Relaxed crystal structures

BaO2 (I4/mmm), relaxed in HSE06:
{"group": "I4/mmm", "cell": {"a": 3.804, "c": 6.863}, "sites": [["Ba", "2a", 0, 0, 0], ["O", "4e", 0, 0, 0.3937]]}

Ba2CuScO4 (P4/mmm), relaxed in HSE06:
{"group": "P4/mmm", "cell": {"a": 4.126, "c": 7.984}, "sites": [["Ba", "2h", 0.5, 0.5, 0.23], ["Sc", "1a", 0, 0, 0], ["Cu", "1b", 0, 0, 0.5], ["O", "2f", 0, 0.5, 0], ["O", "2g", 0, 0, 0.2752]]}

Ba5CuO(PO4)3 (P63/m), relaxed in HSE06:
{"group": "P6_3/m", "cell": {"a": 10.396, "c": 7.585}, "sites": [["Ba", "4f", "2/3", "1/3", 0.0019], ["Ba", "6h", -0.0137, 0.2531, 0.25], ["P", "6h", 0.3671, 0.4048, 0.25], ["O", "6h", 0.4758, 0.3444, 0.25], ["O", "6h", 0.4548, 0.5768, 0.25], ["O", "12i", 0.2672, 0.3536, 0.085], ["O", "2a", 0, 0, 0.25], ["Cu", "2b", 0, 0, 0]]}

BaAl2Ir2O7 (P63/m), relaxed in HSE06:
{"group": "P6_3/m", "cell": {"a": 5.191, "c": 13.297}, "sites": [["Ba", "2c", "1/3", "2/3", 0.25], ["Ir", "4f", "1/3", "2/3", -0.0026], ["Al", "4e", 0, 0, 0.1181], ["O", "2a", 0, 0, 0.25], ["O", "12i", 0.3303, -0.0068, 0.0843]]}

Ba2IrSbO6 (Fm-3m), relaxed in HSE06:
{"group": "Fm-3m", "cell": {"a": 8.108}, "sites": [["Ba", "8c", 0.25, 0.25, 0.25], ["Ir", "4a", 0, 0, 0], ["Sb", "4b", 0.5, 0.5, 0.5], ["O", "24e", 0.2568, 0, 0]]}

Ba2IrTaO6 (Fm-3m), relaxed in HSE06:
{"group": "Fm-3m", "cell": {"a": 8.092}, "sites": [["Ba", "8c", 0.25, 0.25, 0.25], ["Ir", "4a", 0, 0, 0], ["Ta", "4b", 0.5, 0.5, 0.5], ["O", "24e", 0.255, 0, 0]]}

Ba2IrTaO6 (Fm-3m), relaxed in r2SCAN:
{"group": "Fm-3m", "cell": {"a": 8.116}, "sites": [["Ba", "8c", 0.25, 0.25, 0.25], ["Ir", "4a", 0, 0, 0], ["Ta", "4b", 0.5, 0.5, 0.5], ["O", "24e", 0.255, 0, 0]]}

BaAu2O4 (I41/a), relaxed in HSE06:
{"group": "I4_1/a", "origin": 2, "cell": {"a": 6.484, "c": 10.191}, "sites": [["Ba", "4b", 0, 0.25, 0.625], ["Au", "8c", 0, 0, 0], ["O", "16f", 0.2625, 0.0997, 0.0798]]}

BaCuAuO4 (C2/c), relaxed in HSE06:
{"group": "I2/a", "cell": {"a": 6.454, "b": 9.831, "c": 6.277, "beta": 88.42}, "sites": [["Ba", "4e", 0.25, 0.6238, 0], ["Cu", "4a", 0, 0, 0], ["Au", "4d", 0.25, 0.25, 0.25], ["O", "8f", 0.0991, 0.0744, 0.2443], ["O", "8f", 0.5113, 0.3357, 0.6394]]}

BaCaAu4O8 (I-4), relaxed in HSE06:
{"group": "I-4", "cell": {"a": 6.252, "c": 10.137}, "sites": [["Ba", "2a", 0, 0, 0], ["Ca", "2d", 0, 0.5, 0.75], ["Au", "8g", 0.0093, 0.7535, 0.3746], ["O", "8g", 0.2794, 0.8652, 0.451], ["O", "8g", 0.7285, 0.6716, 0.2938]]}

BaHgO2 (P63/mcm), relaxed in HSE06:
{"group": "P6_3/mcm", "cell": {"a": 6.891, "c": 12.75}, "sites": [["Ba", "2b", 0, 0, 0], ["Ba", "4c", "1/3", "2/3", 0.25], ["Hg", "6f", 0.5, 0, 0], ["O", "12k", 0.338, 0, 0.1265]]}

BaHgO2 (R-3m), relaxed in HSE06:
{"group": "R-3m", "cell": {"a": 4.134, "c": 19.381}, "sites": [["Ba", "3a", 0, 0, 0], ["Hg", "3b", 0, 0, 0.5], ["O", "6c", 0, 0, 0.3991]]}
